Relaxed structures: P-3m1 CaCd2As2(0001) on Fm-3m Cs2ZrCl6(111)

3 cells of CaCd2As2(0001) on 1 of Cs2ZrCl6(111), with [01-10] along [10-1]; the film is strained by −4.2% and −4.2% in the plane and +3.1% along its normal. The learned potential PET-MAD placed the film on the substrate, for up to three pairs of terminations. DFT then relaxed up to 6 Å on each side of the interface, with the rest of the substrate held and the rest of the film rigid, and the same atoms of each slab alone.

The interface (24 As, 12 Ca, 24 Cd, 24 Cl, 8 Cs and 4 Zr atoms), relaxed in r2SCAN+rVV10:
96
Lattice="7.2954 0 0 -3.6477 6.318 0 0 0 64" pbc="T T F"
Cl 1.757 1.02 6.577
Cl 5.531 1.021 6.58
Cs 0.005 4.214 6.628
Cl 3.645 4.29 6.574
Zr -0.002 0.004 7.97
Cl -0.002 2.005 9.437
Cl -1.916 5.317 9.431
Cl 1.91 5.316 9.431
Cs 3.65 2.111 9.537
Cs 0 0 12.52
Cl 3.648 0.086 12.58
Cl 1.898 3.116 12.58
Cl 5.397 3.116 12.58
Zr 3.648 2.106 14.009
Cl 1.898 1.096 15.438
Cl 5.397 1.096 15.438
Cl 3.648 4.127 15.438
Cs 0 4.212 15.498
Cs 3.648 2.106 18.476
Cl 0 2.192 18.537
Cl -1.75 5.222 18.537
Cl 1.75 5.222 18.537
Zr 0 4.212 19.965
Cl -1.75 3.202 21.394
Cl 1.75 3.202 21.394
Cl 0 6.232 21.394
Cs 0 0 21.455
Cs 0.011 4.19 24.401
Cl 1.76 0.941 24.489
Cl 5.599 1.008 24.49
Cl 3.621 4.296 24.486
Zr 3.661 6.29 25.961
Cs 3.66 2.079 27.12
Cl 0.073 2.013 27.381
Cl -1.897 5.214 27.377
Cl 1.858 5.319 27.375
Cd 1.143 2.038 30.206
Cd -2.385 4.241 30.212
Cd 1.285 6.196 30.202
As 3.661 2.051 30.794
As 0.015 4.158 31.112
As 3.66 6.263 31.172
Ca 6.067 2.057 32.821
Ca 2.451 4.13 32.822
Ca -1.183 6.28 32.822
As 1.226 2.048 34.57
As 4.876 4.157 34.571
As 1.231 6.259 34.571
Cd 3.66 2.048 35.564
Cd 0.012 4.154 35.564
Cd 3.66 6.26 35.564
Cd 1.228 2.048 37.458
Cd 4.876 4.154 37.458
Cd 1.228 6.26 37.458
As 3.66 2.048 38.469
As 0.012 4.154 38.469
As 3.66 6.26 38.469
Ca 6.092 2.048 40.199
Ca 2.444 4.154 40.199
Ca -1.204 6.26 40.199
As 1.229 2.048 41.928
As 4.877 4.154 41.928
As 1.229 6.26 41.928
Cd 3.66 2.048 42.94
Cd 0.012 4.154 42.94
Cd 3.66 6.26 42.94
Cd 1.228 2.048 44.834
Cd 4.876 4.154 44.834
Cd 1.228 6.26 44.834
As 3.66 2.048 45.844
As 0.012 4.154 45.844
As 3.66 6.26 45.844
Ca 6.092 2.048 47.574
Ca 2.444 4.154 47.574
Ca -1.204 6.26 47.574
As 1.229 2.048 49.304
As 4.877 4.154 49.304
As 1.229 6.26 49.304
Cd 3.66 2.048 50.315
Cd 0.012 4.154 50.315
Cd 3.66 6.26 50.315
Cd 1.228 2.048 52.209
Cd 4.876 4.154 52.209
Cd 1.228 6.26 52.209
As 3.659 2.048 53.195
As 0.011 4.154 53.195
As 3.659 6.26 53.195
Ca 6.092 2.05 54.925
Ca 2.445 4.156 54.925
Ca -1.203 6.262 54.925
As 1.225 2.046 56.756
As 4.873 4.152 56.756
As 1.226 6.258 56.756
Cd 3.657 2.047 57.488
Cd 0.01 4.153 57.488
Cd 3.657 6.259 57.488

The strained slab of P-3m1 CaCd2As2(0001) alone (24 As, 12 Ca and 24 Cd atoms), relaxed in r2SCAN+rVV10:
60
Lattice="7.2954 0 0 -3.6477 6.318 0 0 0 40.32" pbc="T T F"
Cd 1.228 2.046 6.542
Cd 4.876 4.152 6.542
Cd 1.228 6.258 6.542
As 3.66 2.046 7.298
As 0.013 4.153 7.297
As 3.66 6.259 7.298
Ca 6.092 2.046 9.11
Ca 2.444 4.152 9.11
Ca -1.204 6.258 9.11
As 1.229 2.047 10.838
As 4.876 4.153 10.838
As 1.229 6.259 10.838
Cd 3.661 2.047 11.837
Cd 0.013 4.153 11.837
Cd 3.661 6.259 11.837
Cd 1.229 2.047 13.731
Cd 4.877 4.153 13.731
Cd 1.229 6.259 13.731
As 3.661 2.047 14.742
As 0.013 4.153 14.742
As 3.661 6.259 14.742
Ca 6.093 2.047 16.471
Ca 2.445 4.153 16.471
Ca -1.203 6.259 16.471
As 1.23 2.047 18.201
As 4.878 4.153 18.201
As 1.23 6.259 18.201
Cd 3.661 2.047 19.212
Cd 0.013 4.153 19.212
Cd 3.661 6.259 19.212
Cd 1.229 2.047 21.106
Cd 4.877 4.153 21.106
Cd 1.229 6.259 21.106
As 3.661 2.047 22.117
As 0.013 4.153 22.117
As 3.661 6.259 22.117
Ca 6.093 2.047 23.847
Ca 2.445 4.153 23.847
Ca -1.203 6.259 23.847
As 1.23 2.047 25.576
As 4.878 4.153 25.576
As 1.23 6.259 25.576
Cd 3.661 2.047 26.588
Cd 0.013 4.153 26.588
Cd 3.661 6.259 26.588
Cd 1.229 2.047 28.482
Cd 4.877 4.153 28.482
Cd 1.229 6.259 28.482
As 3.66 2.048 29.467
As 0.012 4.154 29.467
As 3.66 6.26 29.467
Ca 6.094 2.05 31.198
Ca 2.446 4.156 31.198
Ca -1.202 6.262 31.198
As 1.227 2.046 33.029
As 4.874 4.152 33.029
As 1.227 6.258 33.029
Cd 3.659 2.047 33.76
Cd 0.011 4.153 33.76
Cd 3.659 6.259 33.76
